Relaxed structures from a DFT study of the etch step *AlF3 + *O + HF(g) + HF(g) → *AlF3-F + *O-H + HF(g) (HF splitting its H-F bond over AlF3 and O, with a second HF as the proton's relay) on fluorinated α-Al2O3(0001), with 15.3 bridging F per nm²

They can include metastable forms and reference structures, such as a clean host or a free molecule. Learned potentials proposed many of the starting structures, and made any amorphous part.

A slab (Al42F42O42), relaxed in r2SCAN+rVV10 with the first 28 atoms held:
126
Lattice="12.5758 0 0 -6.2879 10.891 0 0 0 22.5" pbc="T T F"
F 10.91 0.639 6
F 1.387 1.123 6
F 3.873 1.349 6
F 6.419 2.195 6
F 9.472 2.679 6
F -0.618 2.905 6
F 1.928 3.751 6
F 4.981 4.235 6
F 7.466 4.461 6
F -2.563 5.307 6
F 0.489 5.791 6
F 2.975 6.017 6
F 5.521 6.863 6
F -4.002 7.347 6
F -1.516 7.573 6
F 1.03 8.419 6
F 4.082 8.903 6
F 6.568 9.129 6
F -3.462 9.975 6
F -0.409 10.459 6
F 2.077 10.684 6
Al 5.391 1.038 6.824
Al 0.899 2.593 6.824
Al 8.984 4.149 6.824
Al 4.492 5.705 6.824
Al 0.001 7.261 6.824
Al -4.491 8.817 6.824
Al 3.594 10.373 6.824
Al 2.696 0.519 7.153
Al 10.78 2.075 7.152
Al 6.289 3.63 7.153
Al 1.797 5.186 7.153
Al -2.694 6.742 7.152
Al 5.39 8.298 7.153
Al 0.899 9.854 7.153
O 4.28 0.076 8.066
O 6.778 0.556 8.066
O 9.605 0.924 8.066
O -0.212 1.632 8.066
O 2.287 2.112 8.066
O 5.113 2.48 8.066
O 7.873 3.188 8.066
O 10.371 3.668 8.066
O 0.622 4.036 8.066
O 3.382 4.744 8.066
O 5.88 5.224 8.066
O 8.706 5.591 8.066
O -1.11 6.3 8.066
O 1.388 6.78 8.066
O 4.215 7.147 8.065
O 6.975 7.855 8.066
O -3.103 8.336 8.066
O -0.276 8.703 8.066
O 2.483 9.411 8.066
O 4.982 9.891 8.066
O -4.768 10.259 8.066
Al 0.001 0 8.881
Al 8.086 1.556 8.881
Al 3.594 3.111 8.881
Al -0.898 4.668 8.881
Al 7.187 6.224 8.881
Al 2.696 7.779 8.88
Al -1.795 9.335 8.881
Al 5.39 1.037 9.425
Al 0.899 2.594 9.425
Al 8.983 4.149 9.425
Al 4.492 5.705 9.426
Al 0.001 7.261 9.426
Al -4.491 8.817 9.426
Al 3.594 10.372 9.426
O 8.362 0.113 10.242
O 11.188 0.482 10.242
O 1.112 0.961 10.241
O 3.87 1.668 10.241
O 6.697 2.038 10.242
O 9.197 2.517 10.241
O -0.621 3.224 10.242
O 2.206 3.594 10.242
O 4.705 4.073 10.242
O 7.463 4.78 10.242
O -2.286 5.15 10.241
O 0.214 5.628 10.241
O 2.972 6.336 10.241
O 5.799 6.706 10.241
O 8.299 7.184 10.241
O -1.52 7.892 10.241
O 1.307 8.262 10.242
O 3.807 8.74 10.241
O 6.565 9.448 10.242
O -3.184 9.818 10.242
O -0.684 10.296 10.242
Al 2.695 0.519 11.162
Al 10.78 2.074 11.163
Al 6.288 3.63 11.163
Al 1.797 5.186 11.163
Al -2.694 6.742 11.162
Al 5.391 8.298 11.163
Al 0.899 9.853 11.163
Al 0.001 0 11.476
Al 8.085 1.556 11.476
Al 3.594 3.112 11.476
Al -0.898 4.667 11.476
Al 7.187 6.223 11.476
Al 2.696 7.779 11.476
Al -1.796 9.336 11.476
F 7.056 0.401 12.311
F 9.599 1.242 12.31
F -0.485 1.468 12.311
F 2.565 1.957 12.31
F 5.108 2.798 12.311
F 7.599 3.024 12.31
F -1.927 3.513 12.31
F 0.617 4.354 12.31
F 3.108 4.58 12.311
F 6.158 5.068 12.311
F 8.702 5.91 12.31
F -1.383 6.136 12.31
F 1.667 6.624 12.31
F 4.21 7.466 12.31
F 6.701 7.692 12.31
F -2.825 8.18 12.31
F -0.282 9.022 12.311
F 2.21 9.248 12.31
F 5.26 9.736 12.311
F -4.773 10.578 12.311
F -2.282 10.804 12.31

A slab (Al42F44H2O42), relaxed in r2SCAN+rVV10 with the first 28 atoms held:
130
Lattice="12.5758 0 0 -6.2879 10.891 0 0 0 22.5" pbc="T T F"
F 10.91 0.639 6
F 1.387 1.123 6
F 3.873 1.349 6
F 6.419 2.195 6
F 9.472 2.679 6
F -0.618 2.905 6
F 1.928 3.751 6
F 4.981 4.235 6
F 7.466 4.461 6
F -2.563 5.307 6
F 0.489 5.791 6
F 2.975 6.017 6
F 5.521 6.863 6
F -4.002 7.347 6
F -1.516 7.573 6
F 1.03 8.419 6
F 4.082 8.903 6
F 6.568 9.129 6
F -3.462 9.975 6
F -0.409 10.459 6
F 2.077 10.684 6
Al 5.391 1.038 6.824
Al 0.899 2.593 6.824
Al 8.984 4.149 6.824
Al 4.492 5.705 6.824
Al 0.001 7.261 6.824
Al -4.491 8.817 6.824
Al 3.594 10.373 6.824
Al 2.695 0.52 7.153
Al 10.781 2.075 7.153
Al 6.287 3.631 7.153
Al 1.798 5.186 7.154
Al -2.694 6.742 7.152
Al 5.391 8.298 7.153
Al 0.899 9.853 7.152
O 4.281 0.076 8.065
O 6.779 0.555 8.064
O 9.603 0.923 8.067
O -0.213 1.632 8.064
O 2.287 2.113 8.067
O 5.113 2.48 8.068
O 7.873 3.189 8.064
O 10.372 3.668 8.066
O 0.622 4.036 8.065
O 3.382 4.744 8.068
O 5.88 5.224 8.066
O 8.707 5.592 8.066
O -1.11 6.3 8.066
O 1.388 6.78 8.065
O 4.216 7.148 8.066
O 6.975 7.855 8.066
O -3.103 8.335 8.066
O -0.277 8.704 8.066
O 2.482 9.412 8.068
O 4.981 9.892 8.066
O -4.767 10.258 8.065
Al 0.001 0.001 8.881
Al 8.083 1.559 8.872
Al 3.593 3.113 8.894
Al -0.895 4.667 8.883
Al 7.187 6.224 8.882
Al 2.697 7.778 8.882
Al -1.797 9.335 8.878
Al 5.388 1.041 9.423
Al 0.902 2.594 9.427
Al 8.988 4.152 9.424
Al 4.491 5.704 9.428
Al 0 7.257 9.424
Al -4.492 8.816 9.426
Al 3.594 10.372 9.427
O 11.187 0.482 10.242
O 1.109 0.957 10.236
O 3.872 1.669 10.242
O 6.705 2.037 10.236
O 9.203 2.517 10.238
O -0.619 3.225 10.241
O 2.207 3.594 10.244
O 4.705 4.073 10.245
O 7.466 4.78 10.239
O -2.284 5.151 10.242
O 0.215 5.628 10.241
O 2.971 6.34 10.24
O 5.799 6.705 10.243
O 8.299 7.184 10.242
O -1.517 7.894 10.244
O 1.305 8.261 10.24
O 3.805 8.742 10.243
O 6.563 9.446 10.24
O -3.182 9.818 10.24
O -0.681 10.3 10.242
O 8.358 0.113 10.251
Al 0.897 9.846 11.146
Al 2.692 0.521 11.156
Al 10.788 2.075 11.164
Al 6.291 3.633 11.151
Al 1.8 5.186 11.167
Al -2.695 6.741 11.165
Al 5.39 8.297 11.165
Al 8.099 1.567 11.461
Al 3.592 3.111 11.506
Al -0.894 4.669 11.479
Al 7.185 6.223 11.48
Al 2.695 7.78 11.479
Al -1.801 9.333 11.472
Al -6.285 10.888 11.478
F 7.045 0.424 12.33
F 9.599 1.242 12.309
F -0.482 1.467 12.309
F 2.546 1.945 12.292
F 5.134 2.764 12.284
F 7.604 3.023 12.307
F -1.925 3.512 12.308
F 0.62 4.355 12.31
F 3.113 4.595 12.303
F 6.158 5.061 12.306
F 8.701 5.908 12.31
F -1.383 6.138 12.31
F 1.661 6.631 12.308
F 4.208 7.47 12.312
F 6.7 7.691 12.311
F -2.825 8.182 12.311
F -0.283 9.044 12.316
F 2.2 9.257 12.305
F 5.259 9.736 12.31
F -4.767 10.567 12.301
F -2.272 10.809 12.307
H 6 0.793 13.8
F 5.632 0.98 14.635
F 3.779 2.885 14.628
H 4.431 2.22 14.69

A slab (Al42F44H2O42), relaxed in r2SCAN+rVV10 with the first 28 atoms held:
130
Lattice="12.5758 0 0 -6.2879 10.891 0 0 0 22.5" pbc="T T F"
F 10.91 0.639 6
F 1.387 1.123 6
F 3.873 1.349 6
F 6.419 2.195 6
F 9.472 2.679 6
F -0.618 2.905 6
F 1.928 3.751 6
F 4.981 4.235 6
F 7.466 4.461 6
F -2.563 5.307 6
F 0.489 5.791 6
F 2.975 6.017 6
F 5.521 6.863 6
F -4.002 7.347 6
F -1.516 7.573 6
F 1.03 8.419 6
F 4.082 8.903 6
F 6.568 9.129 6
F -3.462 9.975 6
F -0.409 10.459 6
F 2.077 10.684 6
Al 5.391 1.038 6.824
Al 0.899 2.593 6.824
Al 8.984 4.149 6.824
Al 4.492 5.705 6.824
Al 0.001 7.261 6.824
Al -4.491 8.817 6.824
Al 3.594 10.373 6.824
Al 2.697 0.52 7.152
Al 10.779 2.075 7.151
Al 6.288 3.63 7.154
Al 1.799 5.186 7.153
Al -2.694 6.742 7.152
Al 5.39 8.297 7.153
Al 0.899 9.854 7.153
O 4.28 0.076 8.066
O 6.779 0.555 8.065
O 9.606 0.924 8.068
O -0.213 1.632 8.064
O 2.287 2.112 8.068
O 5.113 2.479 8.068
O 7.874 3.188 8.065
O 10.372 3.668 8.065
O 0.621 4.035 8.065
O 3.382 4.743 8.067
O 5.88 5.223 8.065
O 8.707 5.591 8.066
O -1.111 6.3 8.066
O 1.388 6.78 8.066
O 4.215 7.148 8.065
O 6.975 7.855 8.066
O -3.103 8.335 8.066
O -0.277 8.703 8.066
O 2.484 9.412 8.066
O 4.982 9.893 8.067
O -4.767 10.258 8.064
Al 0.004 0 8.873
Al 8.083 1.556 8.881
Al 3.595 3.112 8.894
Al -0.898 4.669 8.878
Al 7.185 6.222 8.883
Al 2.696 7.779 8.881
Al -1.796 9.336 8.882
Al 5.39 1.039 9.428
Al 0.903 2.594 9.422
Al 8.981 4.152 9.424
Al 4.491 5.702 9.427
Al 0.001 7.263 9.426
Al -4.49 8.812 9.423
Al 3.594 10.372 9.426
O 8.364 0.114 10.243
O 1.108 0.956 10.235
O 3.87 1.669 10.245
O 6.701 2.037 10.24
O 9.198 2.52 10.24
O -0.619 3.221 10.242
O 2.205 3.593 10.242
O 4.704 4.072 10.244
O 7.463 4.78 10.241
O -2.285 5.148 10.243
O 0.214 5.627 10.24
O 2.971 6.341 10.236
O 5.798 6.704 10.241
O 8.298 7.183 10.242
O -1.52 7.892 10.243
O 1.307 8.264 10.24
O 3.808 8.742 10.242
O 6.563 9.444 10.238
O -3.186 9.815 10.239
O -0.685 10.297 10.242
O 11.19 0.486 10.251
Al 10.774 2.081 11.147
Al 2.697 0.516 11.151
Al 6.287 3.628 11.166
Al 1.801 5.187 11.156
Al -2.696 6.744 11.165
Al 5.387 8.292 11.163
Al 0.899 9.855 11.165
Al 8.087 1.556 11.479
Al 3.595 3.114 11.506
Al -0.897 4.674 11.472
Al 7.186 6.221 11.479
Al 2.692 7.779 11.478
Al -1.796 9.337 11.479
Al 6.292 10.875 11.461
F 7.061 0.401 12.312
F 9.613 1.246 12.305
F -0.457 1.47 12.329
F 2.523 1.953 12.285
F 5.12 2.785 12.302
F 7.609 3.027 12.307
F -1.907 3.504 12.316
F 0.616 4.342 12.307
F 3.108 4.602 12.293
F 6.157 5.066 12.309
F 8.703 5.909 12.31
F -1.383 6.137 12.311
F 1.655 6.625 12.302
F 4.207 7.465 12.309
F 6.7 7.692 12.308
F -2.827 8.182 12.31
F -0.282 9.024 12.311
F 2.21 9.248 12.31
F 5.259 9.738 12.309
F -4.776 10.576 12.307
F -2.288 10.808 12.305
H 0.412 2.22 13.782
F 0.748 2.456 14.619
F 3.329 3.062 14.634
H 2.422 2.844 14.688

A slab (Al42F43HO42), relaxed in r2SCAN+rVV10 with the first 28 atoms held:
128
Lattice="12.5758 0 0 -6.2879 10.891 0 0 0 22.5" pbc="T T F"
F 10.91 0.639 6
F 1.387 1.123 6
F 3.873 1.349 6
F 6.419 2.195 6
F 9.472 2.679 6
F -0.618 2.905 6
F 1.928 3.751 6
F 4.981 4.235 6
F 7.466 4.461 6
F -2.563 5.307 6
F 0.489 5.791 6
F 2.975 6.017 6
F 5.521 6.863 6
F -4.002 7.347 6
F -1.516 7.573 6
F 1.03 8.419 6
F 4.082 8.903 6
F 6.568 9.129 6
F -3.462 9.975 6
F -0.409 10.459 6
F 2.077 10.684 6
Al 5.391 1.038 6.824
Al 0.899 2.593 6.824
Al 8.984 4.149 6.824
Al 4.492 5.705 6.824
Al 0.001 7.261 6.824
Al -4.491 8.817 6.824
Al 3.594 10.373 6.824
Al 5.396 8.307 7.146
Al 2.7 0.527 7.155
Al 10.782 2.076 7.15
Al 6.276 3.625 7.162
Al 1.807 5.173 7.163
Al -2.693 6.744 7.15
Al 0.896 9.856 7.15
O 4.292 0.058 8.037
O 0.596 4.042 8.039
O 6.784 0.559 8.069
O 9.607 0.923 8.069
O -0.222 1.633 8.065
O 2.273 2.109 8.061
O 5.113 2.499 8.097
O 7.871 3.189 8.075
O 10.363 3.667 8.069
O 3.408 4.744 8.087
O 5.89 5.238 8.074
O 8.71 5.591 8.069
O -1.114 6.303 8.067
O 1.392 6.775 8.071
O 4.213 7.165 8.061
O 6.975 7.859 8.064
O -3.103 8.333 8.067
O -0.27 8.699 8.068
O 2.482 9.414 8.067
O 4.984 9.892 8.069
O -4.766 10.259 8.068
Al 0.007 0.01 8.88
Al 8.089 1.554 8.879
Al -0.902 4.669 8.873
Al 7.206 6.237 8.88
Al 2.682 7.791 8.879
Al -1.792 9.339 8.875
Al 3.545 3.061 9.024
Al 5.382 1.039 9.423
Al 0.898 2.613 9.416
Al 8.989 4.144 9.427
Al 4.508 5.773 9.352
Al -0.007 7.258 9.423
Al -4.478 8.83 9.428
Al 3.605 10.371 9.428
O 8.369 0.101 10.249
O 11.198 0.479 10.247
O 1.117 0.983 10.242
O 3.887 1.629 10.181
O -0.632 3.227 10.238
O 2.166 3.635 10.167
O -2.289 5.15 10.249
O 0.203 5.629 10.239
O 5.81 6.719 10.241
O 8.303 7.186 10.243
O -1.518 7.892 10.245
O 1.315 8.239 10.247
O 3.81 8.734 10.247
O 6.577 9.452 10.245
O -3.171 9.827 10.238
O -0.667 10.288 10.237
O 6.699 2.034 10.271
O 9.199 2.51 10.252
O 4.772 4.165 10.281
O 7.47 4.77 10.261
O 3.004 6.312 10.251
H 4.156 4.248 11.031
Al 2.746 0.606 11.103
Al 1.798 5.122 11.083
Al 10.795 2.07 11.163
Al 6.341 3.597 11.189
Al -2.685 6.747 11.167
Al 5.4 8.31 11.166
Al 0.9 9.836 11.164
Al 0.039 0.006 11.475
Al 8.109 1.527 11.479
Al -0.891 4.664 11.473
Al 7.192 6.224 11.472
Al 2.702 7.747 11.477
Al -1.804 9.357 11.469
F 7.076 0.384 12.324
F 9.621 1.232 12.318
F -0.466 1.469 12.314
F 7.615 2.993 12.343
F -1.911 3.508 12.32
F 0.648 4.326 12.294
F 6.165 5.046 12.325
F 8.702 5.917 12.318
F -1.375 6.129 12.318
F 1.711 6.544 12.295
F 4.222 7.462 12.317
F 6.702 7.681 12.32
F -2.82 8.191 12.312
F -0.292 9.024 12.313
F 2.201 9.208 12.32
F 5.291 9.743 12.317
F -4.722 10.608 12.285
F -2.258 10.849 12.3
F 2.53 1.955 12.439
F 5.132 2.781 12.432
F 3.202 4.536 12.394
Al 3.603 3.043 13.175
F 3.609 3.081 14.796

A slab (Al42F43HO42), relaxed in r2SCAN+rVV10 with the first 28 atoms held:
128
Lattice="12.5758 0 0 -6.2879 10.891 0 0 0 22.5" pbc="T T F"
F 10.91 0.64 6
F 1.388 1.123 6.001
F 3.873 1.349 6.001
F 6.419 2.195 6.001
F 9.472 2.679 6
F -0.618 2.905 6
F 1.928 3.751 6
F 4.981 4.235 6
F 7.466 4.461 6
F -2.563 5.307 6
F 0.489 5.791 6
F 2.975 6.017 6
F 5.521 6.863 6
F -4.002 7.347 6
F -1.516 7.573 6
F 1.03 8.419 6.001
F 4.082 8.903 6
F 6.568 9.129 6
F -3.462 9.975 6
F -0.409 10.459 6
F 2.077 10.684 6
Al 5.391 1.038 6.824
Al 0.899 2.593 6.824
Al 8.984 4.149 6.824
Al 4.492 5.705 6.824
Al 0.001 7.261 6.824
Al -4.49 8.817 6.824
Al 3.594 10.373 6.824
Al 10.784 2.076 7.15
Al -2.693 6.74 7.15
Al 5.39 8.296 7.15
Al 0.904 9.845 7.146
Al 2.698 0.533 7.162
Al 6.272 3.629 7.163
Al 1.802 5.179 7.155
O 0.6 4.034 8.037
O 5.898 5.243 8.039
O 4.288 0.061 8.075
O 6.795 0.55 8.061
O 9.608 0.923 8.067
O -0.211 1.626 8.069
O 2.304 2.103 8.097
O 5.1 2.457 8.087
O 7.867 3.187 8.071
O 10.365 3.665 8.068
O 3.386 4.757 8.061
O 8.712 5.593 8.066
O -1.112 6.301 8.067
O 1.388 6.778 8.068
O 4.221 7.156 8.065
O 6.978 7.863 8.069
O -3.104 8.333 8.069
O -0.273 8.701 8.064
O 2.483 9.409 8.069
O 4.98 9.89 8.069
O -4.765 10.261 8.075
Al 8.103 1.562 8.88
Al -0.896 4.663 8.875
Al 7.19 6.227 8.873
Al 2.701 7.769 8.879
Al -1.793 9.312 8.88
Al 6.285 10.889 8.879
Al 3.574 3.179 9.024
Al 5.442 0.989 9.352
Al 0.904 2.6 9.423
Al 8.985 4.157 9.423
Al 4.51 5.696 9.417
Al 0.006 7.243 9.428
Al -4.498 8.814 9.427
Al 3.587 10.363 9.428
O 8.355 0.114 10.247
O 11.175 0.482 10.249
O 9.174 2.522 10.246
O -0.637 3.214 10.237
O 2.163 3.6 10.182
O 4.761 4.087 10.167
O 7.469 4.79 10.239
O -2.286 5.149 10.244
O 0.216 5.613 10.237
O 2.988 6.321 10.242
O 5.807 6.714 10.238
O 8.301 7.188 10.249
O -1.52 7.888 10.243
O 1.305 8.25 10.245
O 3.8 8.734 10.247
O -0.678 10.281 10.241
O 1.108 0.962 10.272
O 3.916 1.565 10.281
O 6.66 2.023 10.252
O 6.558 9.45 10.252
O -3.197 9.817 10.261
H 4.296 2.058 11.03
Al 6.233 3.662 11.083
Al 1.848 5.099 11.103
Al 2.641 0.49 11.189
Al 10.764 2.083 11.164
Al -2.694 6.732 11.166
Al 5.379 8.287 11.163
Al 0.905 9.839 11.166
Al 8.054 1.567 11.477
Al -0.875 4.664 11.469
Al 7.181 6.22 11.473
Al 2.682 7.743 11.474
Al -1.798 9.331 11.472
Al 6.252 10.885 11.479
F 7.047 0.393 12.317
F 9.57 1.27 12.32
F -0.51 1.46 12.324
F 7.508 3.027 12.295
F -1.919 3.521 12.313
F 0.645 4.311 12.299
F 6.119 5.056 12.294
F 8.691 5.907 12.317
F -1.376 6.127 12.311
F 1.668 6.565 12.285
F 4.202 7.449 12.314
F 6.69 7.681 12.319
F -2.819 8.177 12.318
F -0.291 9.027 12.32
F 2.2 9.218 12.317
F 5.24 9.723 12.318
F -4.807 10.581 12.343
F -2.304 10.809 12.325
F 2.54 1.946 12.432
F 5.024 2.74 12.394
F 3.124 4.611 12.44
Al 3.531 3.138 13.176
F 3.561 3.113 14.797

A slab (Al42F43HO42), relaxed in r2SCAN+rVV10 with the first 28 atoms held:
128
Lattice="12.5758 0 0 -6.2879 10.891 0 0 0 22.5" pbc="T T F"
F 10.91 0.639 6
F 1.387 1.123 6
F 3.873 1.349 6
F 6.419 2.195 6
F 9.472 2.679 6
F -0.618 2.905 6
F 1.928 3.751 6
F 4.981 4.235 6
F 7.466 4.461 6
F -2.563 5.307 6
F 0.489 5.791 6
F 2.975 6.017 6
F 5.521 6.863 6
F -4.002 7.347 6
F -1.516 7.573 6
F 1.03 8.419 6
F 4.082 8.903 6
F 6.568 9.129 6
F -3.462 9.975 6
F -0.409 10.459 6
F 2.077 10.684 6
Al 5.391 1.038 6.824
Al 0.899 2.593 6.824
Al 8.984 4.149 6.824
Al 4.492 5.705 6.824
Al 0.001 7.261 6.824
Al -4.491 8.817 6.824
Al 3.594 10.373 6.824
Al 10.77 2.075 7.146
Al 2.702 0.534 7.163
Al 6.28 3.63 7.155
Al 1.809 5.178 7.161
Al -2.696 6.742 7.15
Al 5.39 8.294 7.15
Al 0.897 9.856 7.15
O 4.287 0.051 8.039
O 5.89 5.243 8.037
O 6.782 0.547 8.065
O 9.603 0.925 8.068
O -0.225 1.621 8.061
O 2.274 2.135 8.087
O 5.123 2.469 8.061
O 7.872 3.19 8.069
O 10.368 3.666 8.064
O 0.604 4.037 8.074
O 3.366 4.734 8.097
O 8.709 5.593 8.067
O -1.111 6.303 8.069
O 1.388 6.777 8.075
O 4.209 7.15 8.069
O 6.975 7.863 8.068
O -3.104 8.33 8.067
O -0.272 8.697 8.069
O 2.483 9.413 8.069
O 4.979 9.889 8.067
O -4.765 10.265 8.072
Al 8.074 1.556 8.88
Al -0.919 4.677 8.88
Al 7.182 6.224 8.875
Al 2.696 7.783 8.879
Al -1.794 9.331 8.873
Al 6.285 10.873 8.879
Al 3.662 3.095 9.024
Al 5.374 1.027 9.417
Al 0.832 2.572 9.352
Al 8.966 4.154 9.428
Al 4.495 5.697 9.423
Al 0.002 7.269 9.427
Al -4.484 8.811 9.423
Al 3.589 10.383 9.428
O 8.36 0.123 10.247
O 11.193 0.487 10.247
O 3.854 1.614 10.167
O 6.676 2.032 10.242
O 9.187 2.525 10.245
O -0.638 3.227 10.241
O 4.732 4.107 10.181
O 7.449 4.787 10.237
O -2.289 5.153 10.243
O 5.798 6.725 10.237
O 8.298 7.185 10.245
O -1.518 7.888 10.249
O 3.814 8.753 10.249
O 6.581 9.466 10.247
O -3.178 9.808 10.239
O -0.681 10.286 10.238
O 1.118 1.001 10.251
O 2.093 3.606 10.281
O 0.22 5.64 10.261
O 2.974 6.339 10.272
O 1.313 8.267 10.252
H 2.328 3.03 11.031
Al 2.751 0.551 11.083
Al 6.188 3.63 11.103
Al 10.765 2.077 11.166
Al 1.8 5.248 11.19
Al -2.703 6.747 11.167
Al 5.406 8.308 11.164
Al 0.896 9.869 11.163
Al 0.026 0.021 11.477
Al 8.061 1.586 11.475
Al -0.901 4.671 11.472
Al 7.173 6.206 11.469
Al 2.708 7.814 11.479
Al -1.796 9.343 11.473
F 7.046 0.417 12.314
F 9.579 1.266 12.317
F -0.488 1.48 12.317
F 7.548 3.053 12.284
F -1.918 3.519 12.32
F 0.633 4.371 12.325
F 6.107 5.066 12.3
F 8.69 5.909 12.312
F -1.389 6.133 12.318
F 1.686 6.653 12.343
F 4.215 7.492 12.324
F 6.705 7.682 12.313
F -2.822 8.191 12.318
F -0.285 9.037 12.32
F 2.208 9.271 12.318
F 5.299 9.749 12.32
F -4.725 10.656 12.295
F -2.272 10.844 12.295
F 2.557 2.06 12.394
F 5.128 2.769 12.44
F 3.112 4.609 12.432
Al 3.649 3.154 13.176
F 3.612 3.14 14.797
